Relaxed surfaces of TmCaS2 (Fd-3m)

Miller indices refer to the conventional cell with roughly a = 11.1 Å. A slab's termination, or an adsorbate's site, needn't be the most stable one. Unless it was free, the lattice is the bulk crystal's, which may come from another functional.

A (100) slab (8 Ca, 16 S and 8 Tm atoms), relaxed in r2SCAN:
32
Lattice="7.8205 0 0 0 7.8205 0 0 0 23.6718" pbc="T T F"
S 0.1 0 7.56
S 3.81 0 7.56
S 0.076 3.91 7.645
S 3.835 3.91 7.645
Ca 5.865 1.962 7.76
Ca 5.865 5.859 7.76
Tm 1.955 1.979 7.91
Tm 1.955 5.841 7.91
Ca 3.933 0 10.448
Ca 7.798 0 10.448
S 1.955 2.003 10.471
S 5.865 2.005 10.479
Tm 3.931 3.91 10.479
Tm 7.8 3.91 10.479
S 1.955 5.818 10.471
S 5.865 5.816 10.479
S 3.958 0 13.201
S 7.773 0 13.201
Ca 1.955 1.977 13.224
Tm 5.865 1.976 13.193
S 3.96 3.91 13.193
S 7.771 3.91 13.193
Ca 1.955 5.843 13.224
Tm 5.865 5.845 13.193
Tm 3.934 0 15.762
Tm 7.796 0 15.762
Ca 3.917 3.91 15.911
Ca 7.814 3.91 15.911
S 5.865 1.879 16.026
S 5.865 5.941 16.026
S 1.955 1.855 16.112
S 1.955 5.965 16.112
